Relaxed surfaces of Hf4C3 (C2/c)

Miller indices refer to the conventional cell with roughly a = 6.5 Å, b = 13.1 Å, c = 5.7 Å, beta = 125.3°. A slab's termination, or an adsorbate's site, needn't be the most stable one. Unless it was free, the lattice is the bulk crystal's, which may come from another functional.

A (001) slab (12 C and 16 Hf atoms), relaxed in RPBE:
28
Lattice="6.6017 0 0 -3.3008 6.6214 0 0 0 22.2361" pbc="T T F"
C 4.114 4.157 7.54
C 0.802 0.806 7.592
C 0.832 4.139 7.578
Hf 2.552 5.721 7.615
Hf -0.777 2.534 7.708
Hf 2.418 2.569 7.704
Hf -0.875 5.723 7.735
Hf 0.856 0.879 9.856
C -0.825 2.471 9.931
C 2.475 2.475 9.925
C -0.827 5.802 9.945
Hf 4.074 0.888 10.022
Hf 0.786 4.093 9.976
Hf 4.166 4.091 9.981
Hf -0.773 5.734 12.214
C 4.128 0.819 12.291
Hf -0.865 2.53 12.255
Hf 2.515 2.529 12.26
C 0.825 4.146 12.311
C 4.125 4.151 12.305
Hf 2.445 5.743 12.38
Hf 4.176 0.898 14.501
Hf 0.882 4.052 14.532
Hf 4.077 4.088 14.529
Hf 0.748 0.9 14.621
C 2.499 5.816 14.644
C -0.813 2.464 14.696
C 2.469 2.482 14.659

A (001) slab with O added as an adsorbate (12 C, 16 Hf and 1 O atoms), relaxed in RPBE with the first 14 atoms held:
29
Lattice="6.6017 0 0 -3.3008 6.6214 0 0 0 22.2361" pbc="T T F"
C 0.802 0.806 6.342
C 0.832 4.139 6.328
C 4.114 4.157 6.29
Hf 2.552 5.721 6.365
Hf -0.777 2.534 6.458
Hf 2.418 2.569 6.454
Hf -0.875 5.723 6.485
Hf 0.856 0.879 8.606
C -0.825 2.471 8.681
C 2.475 2.475 8.675
Hf 0.786 4.093 8.726
Hf 4.166 4.091 8.731
C -0.827 5.802 8.695
Hf 4.074 0.888 8.772
Hf -0.865 2.522 11.002
Hf 2.512 2.537 11.005
Hf -0.774 5.734 10.969
C 4.119 0.816 11.055
C 0.818 4.145 11.074
C 4.131 4.15 11.067
Hf 2.442 5.746 11.106
Hf 4.148 0.873 13.246
Hf 0.779 0.882 13.349
Hf 0.855 4.068 13.272
Hf 4.109 4.11 13.268
C -0.813 2.465 13.437
C 2.464 2.468 13.418
O -0.831 5.784 13.392
C 2.499 5.808 13.369
